Relaxed structures: amorphous Si58Al33Sr9 oxynitride with 50% N

A learned potential made each cell by melting and quenching, and DFT then relaxed it at 0 K.

A cell of the glass, with its volume free (Al14N30O30Si25Sr4), relaxed in r2SCAN+rVV10:
103
Lattice="10.774 0 0 0 10.774 0 0 0 10.774" pbc="T T T"
N 9.945 8.555 0.099
Al 8.125 2.039 0.215
Al 7.956 5.054 0.292
Si 8.944 7.354 0.596
N 5.002 7.763 0.623
N 1.147 4.486 0.886
Si 6.418 6.927 0.89
Al 3.316 7.175 0.941
O 3.611 10.434 0.875
O 6.616 2.419 0.984
O 3.966 3.509 1.006
N 9.488 5.799 0.995
N 6.415 5.273 1.193
O 9.08 1.287 1.522
Sr 6.001 0.186 1.614
Al 5.595 3.739 1.665
Si 2.668 4.139 1.713
N 7.704 7.767 1.783
Si 10.588 4.942 1.924
O 3.09 5.752 1.98
Sr 10.618 9.874 2.159
N 2.459 8.276 2.259
Si 3.006 9.869 2.339
O 1.943 0.261 2.725
N 9.795 3.669 2.781
Si 9.271 2.075 2.996
N 2.532 3.404 3.265
N 0.44 5.832 3.319
Al 2.242 6.719 3.31
O 4.322 10.123 3.285
Si 7.89 8.099 3.445
N 5.455 3.764 3.637
Al 1.642 1.756 3.715
N 6.974 9.54 3.681
N 10.499 1.162 3.893
N 7.777 1.941 3.885
N 9.518 8.153 3.94
Si 3.821 4.111 4.242
Si 10.622 6.992 4.432
Si 5.44 9.704 4.412
Al 9.974 4.434 4.479
N 3.582 5.932 4.472
O 7.046 6.95 4.47
Al 7.476 0.289 4.648
Si 6.839 3.23 4.583
Al 5.224 6.754 4.805
O 8.032 4.439 4.889
O 1.402 7.449 4.996
O 2.569 1.299 5.149
O 4.784 8.416 5.143
O 0.311 3.277 5.225
N 5.758 0.261 5.367
Si 10.276 0.381 5.386
O 8.814 10.51 5.576
Al 7.95 5.98 5.807
N 9.882 6.081 5.778
O 0.624 10.134 5.833
N 3.659 3.745 5.91
Al 2.495 6.283 5.989
N 6.333 2.872 6.212
O 5.621 5.92 6.346
Si 3.002 2.276 6.366
Sr 2.898 9.852 6.398
Si 5.744 1.328 6.652
Si 0.137 2.841 6.753
O 1.377 5.305 6.799
Sr 9.754 8.601 6.802
Al 5.178 4.11 6.872
O 10.045 1.368 6.955
O 4.172 1.434 7.206
N 1.657 2.347 7.394
N 9.798 3.895 7.419
Si 10.658 5.371 7.352
N 3.329 7.145 7.433
O 7.927 6.587 7.462
O 6.674 0.738 7.806
Si 4.827 6.416 7.813
N 7.953 9.104 8.325
O 4.935 4.928 8.418
O 5.707 7.584 8.587
O 0.976 8.249 8.572
Si 9.963 1.018 8.688
Si 7.437 7.568 8.671
O 10.484 10.285 8.66
Si 2.538 7.739 8.876
Si 7.229 10.485 8.934
Si 1.735 2.42 9.101
N 0.03 5.486 9.115
N 3.387 9.23 9.236
Al 9.931 3.849 9.256
O 8.481 0.93 9.477
N 0.054 2.205 9.496
O 2.26 3.905 9.458
O 2.678 1.213 9.67
Si 0.192 9.15 9.768
Al 5.092 8.871 9.949
Si 1.455 5.234 10.072
O 8.495 3.604 10.232
N 2.458 6.637 10.156
N 7.651 6.842 10.223
N 6.185 10.245 10.163
Si 2.774 10.48 10.242
O 1.26 10.022 10.667

A cell of the glass, with its volume free (Al14N30O30Si25Sr4), relaxed in r2SCAN+rVV10:
103
Lattice="10.7406 0 0 0 10.7406 0 0 0 10.7406" pbc="T T T"
Al 1.332 2.13 0.141
N 5.973 0.453 0.271
N 2.63 0.756 0.26
N 4.602 3.039 0.418
O 9.866 4.71 0.443
O 5.913 8.449 0.483
O 8.151 9.462 0.486
N 5.123 5.934 0.636
O 2.673 7.883 0.651
Al 4.33 1.189 0.788
Si 9.058 8.117 0.837
Al 1 4.915 1.148
Si 6.319 7.001 1.189
O 2.723 5.282 1.417
N 8.055 6.76 1.433
Al 3.612 6.736 1.598
N 1.574 3.148 1.667
Al 3.402 3.671 1.776
N 10.4 8.416 1.787
Al 9.295 4.746 2.136
Sr 1.595 10.072 2.216
O 4.25 0.859 2.527
N 0.071 5.779 2.59
Sr 6.401 10.169 2.55
N 6.244 7.342 2.92
Si 0.804 2.672 3.13
N 10.013 3.363 3.106
Si 10.505 7.383 3.139
Si 7.789 6.607 3.237
O 4.249 3.407 3.285
O 1.048 1.159 3.42
N 3.545 7.4 3.357
N 8.046 4.962 3.527
Si 4.686 1.907 3.726
O 6.276 1.57 3.916
N 8.934 7.602 4.021
Si 5.063 7.73 4.045
O 7.987 10.22 4.237
O 1.65 3.74 4.346
Al 0.622 5.268 4.338
O 5.087 9.326 4.42
Si 9.089 3.876 4.46
N 0.91 7.176 4.485
Si 2.431 7.872 4.603
N 2.345 9.597 4.783
O 10.372 9.696 4.804
Al 7.603 1.038 4.929
Si 8.888 9.054 4.927
N 3.926 1.587 5.211
N 8.68 2.444 5.157
O 5.44 6.739 5.311
Al 3.937 10.431 5.305
Al 2.869 3.148 5.55
N 10.074 4.757 5.631
Si 0.953 10.066 5.669
O 0.963 0.91 6.035
O 3.947 4.64 6.081
N 2.931 7.305 6.203
Si 4.264 6.213 6.35
O 8.314 8.88 6.459
N 7.555 0.926 6.786
Si 8.68 2.233 6.811
Sr 5.53 2.863 6.919
O 4.579 9.855 6.892
Al 1.212 7.341 7.114
N 0.866 9.158 7.127
Si 10.282 5.239 7.235
N 2.258 2.884 7.299
O 7.804 3.596 7.29
O 10.259 6.869 7.312
Si 1.009 1.736 7.436
O 1.19 5.196 7.738
Al 8.016 10.181 7.674
N 10.104 2.195 7.833
O 4.889 6.856 7.753
Sr 7.429 7.045 7.765
Al 3.706 8.262 7.834
Si 5.103 10.415 8.385
Si 2.224 4.085 8.516
Si 0.288 9.956 8.489
N 1.372 0.569 8.628
O 5.208 1.292 8.624
N 9.232 5.013 8.691
O 2.296 7.381 8.667
N 6.602 9.581 8.764
N 9.462 10.465 8.789
Si 7.923 3.806 8.934
O 3.657 4.676 9.11
N 3.786 9.622 9.167
Si 9.542 1.398 9.373
N 6.328 4.136 9.398
N 8.076 2.247 9.636
Si 2.493 10.561 9.647
O 1.432 3.564 9.826
O 1.086 9.221 9.89
Al 6.242 2.065 10.025
Si 9.898 5.867 10.017
O 9.245 7.376 10.05
Si 1.716 7.672 10.147
Si 4.922 4.534 10.274
O 0.762 6.309 10.392
Si 6.678 9.733 10.47
O 10.477 1.489 10.679

A cell of the glass, with its volume free (Al14N30O30Si25Sr4), relaxed in r2SCAN+rVV10:
103
Lattice="10.7578 0 0 0 10.7578 0 0 0 10.7578" pbc="T T T"
O 9.437 5.714 0.1
Si 10.325 4.371 0.3
O 4.23 4.315 0.448
Si 7.915 9.391 0.434
O 3.605 1.334 0.485
O 9.524 2.846 0.541
Si 7.962 6.361 0.537
Si 2.014 0.936 0.815
O 6.371 9.974 0.849
Si 5.822 4.174 0.906
O 10.655 9.047 0.863
Si 3.071 8.789 1.195
N 6.303 2.589 1.279
Al 1.719 6.046 1.272
N 2.164 10.171 1.585
N 0.514 4.662 1.662
O 1.318 1.981 1.798
Al 4.623 1.855 1.964
Al 8.178 2.714 1.986
O 4.464 8.584 1.973
O 8.485 9.266 1.957
N 1.877 7.763 2.131
Si 0.825 9.211 2.146
N 7.595 6.72 2.168
Si 5.552 9.743 2.287
O 5.646 4.882 2.492
Al 1.719 3.443 2.632
N 2.752 5.474 2.739
O 4.95 0.355 2.797
N 8.711 4.276 2.877
Si 7.79 8.178 2.921
N 3.581 2.98 2.982
O 8.408 1.48 3.186
Si 4.101 4.567 3.174
Si 10.33 4.799 3.193
Al 7.334 5.354 3.396
O 6.445 9.001 3.443
Si 1.827 6.637 3.631
N 0.133 6.346 3.725
N 0.308 9.57 3.711
N 0.54 3.628 4.144
O 8.614 8.041 4.309
O 4.359 4.898 4.733
Si 9.73 9.151 4.685
Si 8.315 1.245 4.764
O 8.807 10.443 5.08
N 6.93 5.719 5.165
O 6.747 1.239 5.285
Sr 2.766 2.279 5.301
N 2.107 6.793 5.303
Al 1.296 9.703 5.285
Si 5.34 5.803 5.646
Al 0.211 6.538 5.622
Si 10.496 3.646 5.676
O 4.767 7.376 5.763
O 2.912 9.268 5.779
N 9.316 2.253 5.857
O 1.264 0.524 6.048
N 9.774 5.16 6.016
N 10.652 8.474 6.016
Sr 6.523 9.256 6.083
Si 3.202 7.717 6.161
Al 8.083 5.491 6.626
Al 5.821 1.279 6.8
O 4.694 2.672 6.759
Al 10.722 1.374 6.995
N 0.863 3.113 6.961
O 4.937 5.242 7.103
O 4.685 0.12 7.394
Al 8.346 2.49 7.478
Si 10.039 8.895 7.608
O 7.655 4.021 7.705
N 8.375 8.649 7.685
Si 4.485 3.868 7.811
O 0.998 5.747 7.823
N 10.107 10.58 7.769
N 7.282 1.034 7.912
O 3.069 7.701 7.859
N 7.327 6.257 8.19
Sr 2.498 10.352 8.181
Si 1.291 4.178 8.253
Si 8.706 0.364 8.614
O 5.873 8.554 8.632
N 9.543 1.951 8.698
N 3.027 4.081 8.652
Si 7.39 7.837 8.751
Al 1.467 7.055 8.894
N 0.408 8.514 8.873
O 5.618 3.678 8.997
Si 6.823 4.866 8.98
Al 4.398 7.809 9.166
O 4.718 6.169 9.554
N 0.47 3.746 9.744
Sr 5.709 0.896 9.89
Si 10.56 2.161 9.988
Si 3.511 5.159 9.974
Al 10.605 9.874 10.09
N 0.871 0.8 10.23
N 8.722 10.46 10.186
N 2.193 6.149 10.331
O 3.439 8.773 10.334
N 7.77 7.845 10.45
N 6.964 5.042 10.713

A cell of the glass, with its volume free (Al14N28O28Si23Sr3), relaxed in r2SCAN+rVV10:
96
Lattice="10.4744 0 0 0 10.4744 0 0 0 10.4744" pbc="T T T"
O 6.657 5.191 0.002
O 4.862 8.253 0.159
N 0.625 5.248 0.299
Si 0.826 6.894 0.406
O 8.565 0.805 0.468
O 2.395 7.332 0.507
Sr 6.494 9.781 0.593
O 8.017 7.313 0.741
Al 4.247 2.326 0.808
O 4.569 4.101 1.284
Si 7.513 5.861 1.266
Si 1.083 1.993 1.605
O 2.716 1.64 1.71
N 5.172 1.104 1.799
N 8.667 4.81 1.85
N 0.087 7.437 1.88
Si 9.099 0.589 2.003
Al 0.015 4.999 1.98
O 0.272 0.649 2.104
O 6.274 5.93 2.374
N 0.788 3.339 2.559
Si 5.421 4.447 2.63
O 6.594 3.328 2.731
N 8.294 9.774 2.67
Si 3.859 0.977 2.834
O 8.648 1.983 2.818
Si 8.207 3.544 2.857
Al 9.158 8.226 2.866
O 3.421 9.879 3.114
Al 1.077 7.234 3.443
O 0.576 5.511 3.649
N 2.82 7.276 3.763
Sr 6.638 0.905 4.031
O 8.121 6.966 4.035
Si 3.84 8.565 3.966
Si 1.181 3.975 4.079
N 5.001 4.821 4.197
N 3.877 1.802 4.293
O 8.52 4.131 4.319
Al 6.4 6.3 4.27
N 5.427 7.926 4.377
N 10.335 8.154 4.567
Al 3.55 5.882 4.678
N 2.643 4.331 4.841
Si 4.069 3.187 5.288
Si 9.112 7.084 5.374
N 0.403 3.324 5.473
O 3.753 9.227 5.598
O 9.947 0.372 5.702
Si 9.394 4.089 5.711
Sr 2.17 0.686 5.787
Si 10.085 9.24 5.901
O 6.717 5.494 5.97
Si 4.922 8.133 6.025
N 5.762 2.666 6.12
N 9.588 5.729 6.224
N 4.146 6.578 6.387
N 8.713 8.391 6.448
Si 6.807 3.906 6.618
N 7.231 0.24 6.71
N 8.353 3.139 6.675
Al 1.67 4.104 6.669
Al 8.873 1.339 6.759
N 3.22 3.105 6.859
O 0.825 9.133 7.03
O 1.71 5.962 7.195
N 6.056 8.088 7.259
Si 6.052 1.353 7.356
Si 7.43 9.089 7.354
Al 5.718 6.219 7.474
O 4.513 0.877 7.698
Si 3.089 6.641 7.731
Al 10.396 5.906 7.926
O 0.482 4.178 8.132
O 2.013 1.328 8.229
Si 3.504 2.126 8.205
N 6.322 4.554 8.19
O 9.718 1.205 8.386
N 2.791 8.146 8.518
Si 1.193 8.719 8.593
O 6.782 1.653 8.804
O 8.577 6.044 8.787
O 7.927 9.008 8.938
N 4.136 6.078 9.03
Si 0.726 1.07 9.212
Si 7.698 4.695 9.21
N 0.152 7.48 9.242
Al 8.357 1.821 9.563
N 4.059 2.872 9.583
Al 8.766 7.631 9.605
O 0.91 9.978 9.59
N 8.727 3.544 9.718
Al 4.912 4.512 9.7
Al 0.077 3.827 9.814
Si 3.652 7.545 9.962
N 0.726 2.208 10.433

A cell of the glass, with its volume free (Al14N30O30Si25Sr4), relaxed in r2SCAN+rVV10:
103
Lattice="10.7672 0 0 0 10.7672 0 0 0 10.7672" pbc="T T T"
Si 9.652 6.809 0.253
N 5.092 1.295 0.373
Al 9.494 2.203 0.378
N 4.724 5.096 0.448
Si 4.335 6.715 0.478
Sr 0.069 10.043 0.729
O 7.59 10.593 0.696
O 8.671 8.108 0.863
N 0.023 3.344 0.967
Si 0.827 4.89 0.987
O 2.742 6.842 1.189
N 2.107 1.191 1.322
N 10.604 6.174 1.456
O 4.827 7.961 1.504
O 2.513 9.448 1.604
Si 1.338 2.657 1.884
Si 5.18 1.519 2.014
N 2.074 4.239 2.026
Al 3.912 4.424 1.977
Si 3.29 8.088 2.072
Si 7.887 0.393 2.195
N 9.339 1.275 2.184
Sr 8.213 4.285 2.248
Si 2.719 0.092 2.485
Al 7.854 8.063 2.494
O 6.707 1.472 2.605
O 4.499 2.872 2.623
N 7.194 6.476 2.654
O 4.333 0.321 2.773
O 4.449 5.632 3.133
N 7.879 9.768 3.205
O 0.921 2.273 3.441
Si 5.918 6.064 3.61
O 3.184 8.07 3.673
Al 10.079 1.68 3.895
N 2.163 10.662 4.066
O 6.472 4.497 4.163
Sr 0.837 4.571 4.413
O 9.198 8.193 4.697
Si 2.627 9.209 4.697
O 5.712 7.187 4.819
Si 8.415 9.681 4.806
Sr 3.558 1.955 4.882
O 9.946 10.685 4.922
N 9.564 3.001 5.058
N 1.121 8.563 5.367
Si 6.489 4.16 5.72
Si 10.387 7.696 5.705
O 2.455 3.798 5.892
N 10.392 6.072 5.967
Si 0.317 10.093 6.042
Si 4.721 7.498 6.056
N 3.485 6.314 6.163
N 3.614 8.969 6.173
N 7.493 9.75 6.183
O 7.22 2.79 6.346
O 7.363 5.444 6.303
N 5.057 3.818 6.516
Si 9.001 2.796 6.61
Al 2.28 7.588 6.614
Si 3.529 4.676 6.685
N 4.973 0.962 6.829
O 1.25 0.328 6.868
Si 9.181 5.63 7.015
N 10.226 8.89 7.072
O 9.349 1.328 7.265
Si 5.768 2.339 7.477
N 5.695 7.424 7.477
Al 8.407 8.754 7.467
Al 6.426 10.598 7.458
Al 3.749 10.61 7.645
Si 6.898 6.279 7.762
N 8.455 6.956 7.814
N 9.076 4.121 7.85
N 1.489 7.387 8.161
N 3.235 4.757 8.415
N 7.045 1.317 8.468
O 1.158 2.706 8.495
O 5.077 9.713 8.488
Si 0.344 8.481 8.624
Si 8.71 0.743 8.712
Al 0.931 0.916 8.654
N 6.597 5.102 8.904
N 8.217 9.857 8.853
O 2.839 0.603 9.009
O 5.234 2.864 8.984
Si 5.23 8.142 8.987
Al 2.494 6.345 9.186
O 0.803 9.9 9.194
Si 2.091 3.729 9.258
Si 8.088 4.392 9.447
Al 4.904 4.538 9.49
N 3.964 7.315 9.692
N 9.987 1.09 9.79
O 10.347 7.811 9.913
O 6.446 8.064 10.032
Al 6.412 1.971 10.097
O 1.427 5.104 10.112
O 8.848 5.598 10.294
O 2.962 3.039 10.392
Al 7.678 9.194 10.435
Al 3.359 1.365 10.562
N 7.877 3.093 10.573

A cell of the glass, with its volume free (Al14N30O30Si25Sr4), relaxed in r2SCAN+rVV10:
103
Lattice="10.8938 0 0 0 10.8938 0 0 0 10.8938" pbc="T T T"
N 6.243 4.296 0.056
Si 10.744 6.494 0.142
O 4.811 6.776 0.142
Si 6.242 5.97 0.188
N 8.954 3.034 0.267
N 0.522 4.915 0.255
Al 4.834 3.309 0.537
Si 8.864 1.409 0.646
O 0.136 8.073 0.787
Si 1.942 4.175 0.91
Sr 8.846 9.24 0.98
Al 9.87 4.334 1.107
N 9.301 6.13 1.102
Si 1.65 8.626 1.349
O 7.553 0.771 1.361
Al 2.695 0.91 1.519
N 1.622 2.53 1.467
N 4.747 1.776 1.598
O 6.686 6.336 1.706
Al 6.05 0.463 2.021
N 9.988 1.078 1.964
O 2.194 5.165 2.197
N 1.957 10.123 2.175
Si 8.176 6.381 2.336
Si 0.272 2.282 2.425
O 6.042 9.663 2.409
O 1.573 7.817 2.821
N 10.409 3.789 2.862
N 8.021 7.873 3.142
Si 4.653 2.106 3.322
O 3.157 1.331 3.465
Al 1.097 4.962 3.533
O 8.149 5.131 3.494
Si 10.155 0.451 3.59
Si 1.337 9.291 3.622
Si 6.605 8.778 3.651
N 10.502 9.704 3.67
O 5.938 1.068 3.762
N 0.564 1.435 3.948
N 4.761 3.527 4.13
Si 9.518 4.461 4.214
O 5.279 8.055 4.33
Al 9.112 8.752 4.332
Si 1.982 2.037 4.532
N 1.949 3.731 4.529
N 10.585 5.755 4.508
O 8.952 1.01 4.688
Sr 5.961 5.534 4.768
N 7.447 9.619 4.935
Al 7.091 0.506 5.01
N 2.154 9.11 5.14
Si 3.487 3.691 5.256
Al 4.057 8.917 5.278
N 9.015 3.603 5.724
N 2.926 1.999 5.93
Si 10.404 6.683 5.919
N 9.522 8.065 5.881
O 4.499 10.435 6.04
Si 8.957 1.884 6.234
N 3.907 4.827 6.363
N 7.326 1.475 6.512
O 3.619 7.549 6.451
Si 1.988 8.192 6.592
N 1.023 6.811 6.704
Al 8.116 8.809 6.736
Si 3.741 0.787 6.794
Si 8.649 4.586 7.139
O 9.632 5.837 7.11
O 7.127 5.191 7.246
Si 3.782 6.118 7.325
O 4.861 1.835 7.398
O 6.855 7.761 7.352
N 10.003 1.489 7.523
Si 6.358 1.512 7.888
O 2.88 0.422 8.095
O 0.65 4.357 8.052
O 2.191 8.714 8.099
N 8.62 9.896 8.076
Si 0.846 5.957 8.22
Si 6.582 6.459 8.251
Sr 2.892 3.208 8.363
N 4.942 6.242 8.502
Si 9.852 0.074 8.649
Al 10.604 2.943 8.595
O 8.937 3.853 8.584
O 2.568 5.944 8.575
O 6.204 0.063 8.673
O 6.687 2.541 9.035
N 0.346 10.278 9.326
O 1.006 2.151 9.426
N 0.149 6.959 9.406
Si 7.573 10.304 9.362
Al 1.735 0.559 9.469
Al 1.039 8.613 9.455
O 7.233 6.394 9.767
Sr 4.456 9.353 9.805
Al 7.662 3.567 9.99
Al 3.828 5.808 9.981
N 8.813 0.456 10.078
O 6.94 9.268 10.406
O 2.947 0.39 10.738
N 3.35 4.181 10.777
O 2.374 8.381 10.795
